Relaxed crystal structures

Y2Pt3Si (P63/mmc), relaxed in r2SCAN:
{"group": "P6_3/mmc", "cell": {"a": 4.161, "c": 16.388}, "sites": [["Y", "4f", "1/3", "2/3", 0.6456], ["Pt", "2c", "1/3", "2/3", 0.25], ["Pt", "4f", "1/3", "2/3", 0.0444], ["Si", "2a", 0, 0, 0]]}

Y2Pt3Si (R-3m), relaxed in r2SCAN:
{"group": "R-3m", "cell": {"a": 5.496, "c": 12.378}, "sites": [["Y", "6c", 0, 0, 0.3745], ["Pt", "9d", 0.5, 0, 0.5], ["Si", "3a", 0, 0, 0]]}

Y2Pt3Si (Pmc21), relaxed in r2SCAN:
{"group": "Pmc2_1", "cell": {"a": 8.252, "b": 7.571, "c": 7.308}, "sites": [["Pt", "2a", 0, 0.0105, 0], ["Si", "2a", 0, 0.2162, 0.2519], ["Y", "2a", 0, 0.5972, 0.2944], ["Pt", "4c", 0.243, 0.3166, 0.0742], ["Pt", "4c", 0.1982, 0.3227, 0.4755], ["Y", "4c", 0.2752, 0.9444, 0.2571], ["Y", "2b", 0.5, 0.5184, 0.2867], ["Si", "2b", 0.5, 0.1723, 0.0627], ["Pt", "2b", 0.5, 0.1544, 0.4703]]}

Y2Pt3Si (Pmc21), no spin, relaxed in r2SCAN:
{"group": "Pmc2_1", "cell": {"a": 25.305, "b": 7.5, "c": 7.165}, "sites": [["Pt", "2a", 0, -0.0003, 0], ["Si", "2a", 0, 0.2185, 0.2526], ["Y", "2a", 0, 0.61, 0.2369], ["Pt", "4c", 0.0702, 0.3132, 0.0384], ["Pt", "4c", 0.0741, 0.3111, 0.4496], ["Y", "4c", 0.0996, 0.9697, 0.2459], ["Y", "4c", 0.1498, 0.5305, 0.2421], ["Pt", "4c", 0.1755, 0.1874, 0.04], ["Pt", "4c", 0.1807, 0.187, 0.4504], ["Pt", "4c", 0.248, 0.4986, -0.0166], ["Si", "4c", 0.2507, 0.2808, 0.2284], ["Y", "4c", 0.2497, 0.8937, 0.2598], ["Pt", "4c", 0.3311, 0.1925, 0.0428], ["Pt", "4c", 0.3187, 0.1802, 0.4484], ["Y", "4c", 0.3426, 0.5488, 0.2371], ["Y", "4c", 0.4044, 0.9675, 0.2477], ["Si", "4c", 0.4196, 0.3326, 0.0485], ["Pt", "4c", 0.4237, 0.3316, 0.4421], ["Y", "2b", 0.5, 0.5631, 0.2463], ["Pt", "2b", 0.5, 0.1572, 0.068], ["Si", "2b", 0.5, 0.1373, 0.4382]]}

Y2Pt3Si (P21/c), relaxed in r2SCAN:
{"group": "P2_1/c", "cell": {"a": 11.89, "b": 5.562, "c": 7.54, "beta": 112.21}, "sites": [["Pt", "4e", 0.0531, 0.5952, 0.1999], ["Y", "4e", 0.1499, 0.134, 0.1195], ["Si", "4e", 0.1392, 0.8672, 0.4568], ["Y", "4e", 0.357, 0.8772, 0.8847], ["Pt", "4e", 0.3177, 0.1001, 0.5136], ["Pt", "4e", 0.4529, 0.4199, 0.7782]]}

Y2Pt3Si (Pc), relaxed in r2SCAN:
{"group": "Pc", "cell": {"a": 11.461, "b": 5.489, "c": 7.367, "beta": 89.09}, "sites": [["Y", "2a", 0.853, 0.6166, 0.97], ["Si", "2a", 0.8616, 0.8825, 0.6206], ["Pt", "2a", 0.9563, 0.1566, 0.8218], ["Pt", "2a", 0.0351, 0.3587, 0.1677], ["Y", "2a", 0.1519, 0.8921, 0.0273], ["Si", "2a", 0.1519, 0.6067, 0.3763], ["Pt", "2a", 0.2713, 0.3409, 0.1793], ["Pt", "2a", 0.3285, 0.1589, 0.8113], ["Y", "2a", 0.4505, 0.6323, 0.9665], ["Pt", "2a", 0.4796, 0.8829, 0.611], ["Y", "2a", 0.655, 0.8659, 0.3239], ["Pt", "2a", 0.6777, 0.6373, 0.6815]]}

Y2Pt3Si (Pc), no spin, relaxed in r2SCAN:
{"group": "Pc", "cell": {"a": 5.948, "b": 5.537, "c": 7.579, "beta": 112.34}, "sites": [["Pt", "2a", 0.1, 0.3438, 0.205], ["Y", "2a", 0.2836, 0.8853, 0.1189], ["Si", "2a", 0.2634, 0.6184, 0.4578], ["Y", "2a", 0.6993, 0.6341, 0.8842], ["Pt", "2a", 0.6235, 0.846, 0.5135], ["Pt", "2a", 0.8992, 0.1525, 0.7888]]}

Y2Pt3Si (Cm), relaxed in r2SCAN:
{"group": "Im", "cell": {"a": 6.956, "b": 4.257, "c": 7.766, "beta": 89.77}, "sites": [["Y", "2a", 0.005, 0, 0.69], ["Y", "2a", 0.4901, 0, 0.7982], ["Si", "2a", 0.1667, 0, 0.0727], ["Pt", "2a", 0.2766, 0, 0.3631], ["Pt", "2a", 0.8047, 0, 0.0849], ["Pt", "2a", 0.6915, 0, 0.4313]]}

Y2Pt3Si (P-1), relaxed in r2SCAN:
{"group": "P-1", "cell": {"a": 6.99, "b": 8.61, "c": 5.64, "alpha": 68.32, "beta": 51.62, "gamma": 91.71}, "sites": [["Si", "2i", 0.0936, 0.8287, 0.6724], ["Pt", "2i", 0.8978, 0.6836, 0.2604], ["Y", "2i", 0.6978, 0.9821, 0.0979], ["Y", "2i", 0.3119, 0.5368, 0.8958], ["Pt", "2i", 0.7476, 0.8532, 0.6463], ["Pt", "2i", 0.2828, 0.677, 0.3515]]}

Y2Pt3Si (P21/c), relaxed in r2SCAN:
{"group": "P2_1/n", "cell": {"a": 6.976, "b": 8.689, "c": 7.619, "beta": 88.87}, "sites": [["Si", "4e", 0.6825, 0.6261, 0.587], ["Pt", "4e", 0.7826, 0.6269, 0.8825], ["Y", "4e", 0.9967, 0.6145, 0.2861], ["Y", "4e", 0.511, 0.6341, 0.1867], ["Pt", "4e", 0.2113, 0.6437, 0.9231], ["Pt", "4e", 0.3257, 0.6057, 0.5704]]}

Y2Pt3Si (P21/c), relaxed in r2SCAN:
{"group": "P2_1/c", "cell": {"a": 9.045, "b": 7.317, "c": 7.02, "beta": 89.83}, "sites": [["Si", "4e", 0.1185, 0.1134, 0.1884], ["Pt", "4e", 0.6296, 0.072, 0.2134], ["Pt", "4e", 0.0915, 0.0922, 0.8367], ["Pt", "4e", 0.6562, 0.0545, 0.7889], ["Y", "4e", 0.1498, 0.6868, 0.0075], ["Y", "4e", 0.5987, 0.7153, -0.0005]]}

Y2Pt3Si (P-1), relaxed in r2SCAN:
{"group": "P-1", "cell": {"a": 5.969, "b": 9.449, "c": 9.441, "alpha": 71.08, "beta": 71.11, "gamma": 70.98}, "sites": [["Y", "2i", 0.1703, 0.4988, 0.1282], ["Y", "2i", 0.1787, 0.9961, 0.6136], ["Y", "2i", 0.3273, 0.3698, 0.5168], ["Y", "2i", 0.3251, 0.8846, 0.9941], ["Pt", "2i", 0.0918, 0.2076, 0.1059], ["Pt", "2i", 0.1149, 0.6813, 0.5942], ["Pt", "2i", 0.1215, 0.2016, 0.8138], ["Pt", "2i", 0.383, 0.1916, 0.2981], ["Pt", "2i", 0.3763, 0.908, 0.2948], ["Pt", "2i", 0.4078, 0.3976, 0.8155], ["Si", "2i", 0.1869, 0.7086, 0.3269], ["Si", "2i", 0.3163, 0.6648, 0.79]]}
